Relaxed structures from a DFT study of the etch step (*Ge)2SiH2 → the surface without it + SiH2(g) (SiH2 leaving; once the site has reacted with 1 H2) on Si0.5Ge0.5(100)-(2×1), with one H on each dimer atom

They can include metastable forms, forms that only their symmetry keeps from distorting, and reference structures, such as a clean host or a free molecule. Many lattices were held, and may come from another functional. Learned potentials proposed many of the starting structures, and made any amorphous part.

A slab (28 Ge, 26 H and 28 Si atoms), relaxed in r2SCAN+rVV10 with the first 32 atoms held:
82
Lattice="11.0667 0 0 0 11.0667 0 0 0 25" pbc="T T F"
H 3.598 0.842 6.015
H 9.121 0.841 6.005
H 4.704 1.916 6.021
H 10.257 1.954 6.036
H 0.807 3.582 6.037
H 6.372 3.599 6.016
H 1.93 4.685 6.029
H 7.483 4.721 6.046
H 9.133 6.326 6.044
H 3.584 6.371 6
H 4.724 7.489 6.036
H 10.237 7.505 6.044
H 0.831 9.102 6.049
H 6.342 9.119 6.042
H 1.928 10.234 6.016
H 7.467 10.225 6.018
Ge 2.767 0 6.959
Ge 8.3 0 6.959
Si 0 2.767 6.959
Ge 5.533 2.767 6.959
Ge 2.767 5.533 6.959
Si 8.3 5.533 6.959
Si 0 8.3 6.959
Si 5.533 8.3 6.959
Si 1.383 1.383 8.343
Ge 6.917 1.383 8.343
Si 4.15 4.15 8.343
Ge 9.683 4.15 8.343
Si 1.383 6.917 8.343
Si 6.917 6.917 8.343
Ge 4.15 9.683 8.343
Ge 9.683 9.683 8.343
Si 2.723 2.806 9.672
Si 0.057 5.509 9.706
Ge 5.556 5.525 9.726
Ge 2.734 8.286 9.746
Si 8.253 8.302 9.692
Si 5.549 11.046 9.719
Ge 0.008 0.025 9.767
Ge 8.326 2.76 9.793
Ge 4.111 1.381 10.988
Ge 9.663 6.896 10.989
Si 1.371 4.122 11.137
Si 6.96 4.188 11.113
Si 1.367 9.671 11.112
Si 9.716 1.398 11.194
Ge 4.164 6.92 11.181
Ge 6.903 9.668 11.179
Ge 5.533 2.78 12.369
Si 8.318 5.583 12.432
Ge 10.998 8.284 12.444
Si 2.762 11.045 12.366
Ge 8.348 0.025 12.613
Si 0.028 2.735 12.553
Ge 2.755 5.506 12.587
Si 5.506 8.295 12.62
Si 1.449 1.279 13.819
Si 4.076 9.768 13.844
Ge 6.826 1.441 13.935
Ge 4.22 4.081 13.949
Ge 9.66 4.197 13.864
Si 6.947 6.868 13.862
Ge 1.314 6.952 13.943
Si 9.74 9.655 13.938
Si 4.991 0.45 15.113
Ge 3.253 2.173 15.142
Si 6.058 5.082 15.128
Ge 2.259 8.868 15.136
Si 0.501 10.595 15.086
Ge 7.777 3.322 15.174
Ge 8.206 8.369 15.245
Si 0.077 5.417 15.27
H 1.047 4.431 15.829
H 7.182 9.357 15.853
H 10.435 6.053 16.41
H 8.877 7.647 16.426
H 5.332 0.051 16.509
H 5.712 5.483 16.524
H 0.181 11.014 16.483
H 2.828 2.51 16.589
H 8.177 2.974 16.627
H 2.664 8.543 16.592

A slab (28 Ge, 24 H and 27 Si atoms), relaxed in r2SCAN+rVV10 with the first 32 atoms held:
79
Lattice="11.0667 0 0 0 11.0667 0 0 0 25" pbc="T T F"
H 3.598 0.842 6.015
H 9.121 0.841 6.005
H 4.704 1.916 6.021
H 10.257 1.954 6.036
H 0.807 3.582 6.037
H 6.372 3.599 6.016
H 1.93 4.685 6.029
H 7.483 4.721 6.046
H 9.133 6.326 6.044
H 3.584 6.371 6
H 4.724 7.489 6.036
H 10.237 7.505 6.044
H 0.831 9.102 6.049
H 6.342 9.119 6.042
H 1.928 10.234 6.016
H 7.467 10.225 6.018
Ge 2.767 0 6.959
Ge 8.3 0 6.959
Si 0 2.767 6.959
Ge 5.533 2.767 6.959
Ge 2.767 5.533 6.959
Si 8.3 5.533 6.959
Si 0 8.3 6.959
Si 5.533 8.3 6.959
Si 1.383 1.383 8.343
Ge 6.917 1.383 8.343
Si 4.15 4.15 8.343
Ge 9.683 4.15 8.343
Si 1.383 6.917 8.343
Si 6.917 6.917 8.343
Ge 4.15 9.683 8.343
Ge 9.683 9.683 8.343
Si 2.746 2.784 9.665
Si 0.064 5.502 9.701
Ge 5.543 5.53 9.745
Ge 2.735 8.283 9.748
Si 8.236 8.321 9.67
Si 5.548 11.047 9.718
Ge 0.001 0.041 9.783
Ge 8.328 2.761 9.795
Ge 9.647 6.915 10.926
Ge 4.13 1.372 11.016
Si 1.402 4.094 11.107
Si 6.972 4.19 11.118
Si 1.376 9.673 11.108
Si 9.722 1.438 11.231
Ge 4.136 6.924 11.219
Ge 6.896 9.679 11.176
Ge 5.563 2.78 12.394
Si 8.353 5.605 12.401
Ge 10.993 8.256 12.396
Si 2.766 11.028 12.388
Ge 8.348 0.032 12.613
Si 0.074 2.782 12.586
Ge 2.722 5.458 12.613
Si 5.503 8.305 12.629
Si 1.463 1.268 13.844
Si 6.969 6.883 13.831
Ge 9.915 4.487 13.867
Ge 1.027 6.692 13.913
Si 9.744 9.639 13.892
Si 4.03 9.705 13.875
Ge 6.898 1.488 13.968
Ge 4.247 4.076 13.976
Si 5.009 0.434 15.13
Si 6.109 5.109 15.114
Ge 2.117 8.697 15.113
Si 0.487 10.553 15.067
Ge 3.275 2.161 15.164
Ge 7.949 3.468 15.161
Ge 8.34 8.254 15.233
H 7.426 9.136 16.112
H 9.178 7.375 16.184
H 5.345 0.041 16.53
H 5.778 5.524 16.509
H 0.142 10.943 16.466
H 2.852 2.496 16.612
H 8.25 3.091 16.634
H 2.542 8.439 16.581
